Relaxed structures: P6/mmm HfB2(11-20) on Pca21 HfO2(100)

4 cells of HfB2(11-20) on 3 of HfO2(100), with [0001] along [011]; the film is strained by +2.3% and −1.8% in the plane and −0.2% along its normal. The learned potential PET-MAD placed the film on the substrate, for up to three pairs of terminations. DFT then relaxed up to 6 Å on each side of the interface, with the rest of the substrate held and the rest of the film rigid, and the same atoms of each slab alone.

The strained slab of P6/mmm HfB2(11-20) alone (64 B and 32 Hf atoms), relaxed in r2SCAN+rVV10:
96
Lattice="5.0147 5.0371 0 -10.0294 5.0371 0 0 0 24" pbc="T T F"
Hf 0 1.292 6.471
Hf 2.508 3.811 6.471
Hf -3.76 5.07 6.471
Hf -1.253 7.589 6.471
B -2.534 1.323 6.583
B -3.732 2.519 6.584
B -0.026 3.842 6.584
B -1.225 5.038 6.584
B -6.295 5.101 6.583
B -7.493 6.297 6.584
B -3.787 7.62 6.583
B -4.985 8.816 6.584
B 1.874 1.928 8.064
B -4.394 3.188 8.064
Hf -1.879 3.181 8.061
B 0.635 3.174 8.064
Hf -8.148 4.44 8.061
B -5.633 4.434 8.064
B 4.381 4.447 8.064
B -1.887 5.706 8.064
Hf 0.628 5.699 8.061
B 3.143 5.693 8.064
Hf -5.64 6.959 8.061
B -3.126 6.952 8.064
B -2.505 1.292 9.648
B -3.761 2.552 9.648
B 0.003 3.81 9.648
B -6.266 5.069 9.648
B -1.254 5.07 9.648
B -7.522 6.329 9.648
B -3.758 7.588 9.648
B -5.015 8.848 9.648
Hf 0.001 1.292 9.663
Hf 2.508 3.811 9.663
Hf -3.76 5.07 9.663
Hf -1.253 7.588 9.663
B 1.883 1.923 11.212
B -4.385 3.182 11.212
Hf -1.879 3.181 11.226
B 0.626 3.18 11.212
Hf -8.148 4.44 11.226
B -5.642 4.439 11.212
B 4.39 4.441 11.212
B -1.878 5.7 11.212
Hf 0.628 5.699 11.226
B 3.134 5.699 11.212
Hf -5.64 6.959 11.226
B -3.135 6.958 11.212
B -2.507 1.293 12.777
Hf 0.002 1.292 12.777
B -3.76 2.551 12.777
B 0 3.812 12.777
Hf 2.509 3.81 12.777
B -6.268 5.071 12.777
Hf -3.759 5.07 12.777
B -1.252 5.069 12.777
B -7.521 6.329 12.777
B -3.761 7.59 12.777
Hf -1.252 7.588 12.777
B -5.013 8.847 12.777
B 1.881 1.92 14.326
B -4.387 3.179 14.326
Hf -1.88 3.181 14.349
B 0.627 3.182 14.327
Hf -8.149 4.441 14.349
B -5.641 4.441 14.327
B 4.388 4.438 14.326
B -1.88 5.697 14.326
Hf 0.627 5.7 14.349
B 3.134 5.7 14.327
Hf -5.641 6.959 14.349
B -3.134 6.959 14.327
B -2.509 1.293 15.895
Hf 0.001 1.292 15.918
B -3.759 2.549 15.895
B -0.001 3.812 15.895
Hf 2.509 3.811 15.918
B -6.27 5.071 15.895
Hf -3.76 5.07 15.918
B -1.252 5.067 15.895
B -7.52 6.327 15.895
B -3.762 7.59 15.895
Hf -1.252 7.588 15.918
B -5.013 8.845 15.895
B 1.861 1.944 17.405
B -4.407 3.204 17.405
B 0.648 3.156 17.404
B -5.62 4.416 17.404
B 4.368 4.463 17.405
B -1.9 5.722 17.405
B 3.155 5.675 17.404
B -3.113 6.934 17.404
Hf -1.882 3.181 17.487
Hf -8.151 4.441 17.487
Hf 0.625 5.7 17.487
Hf -5.643 6.959 17.487
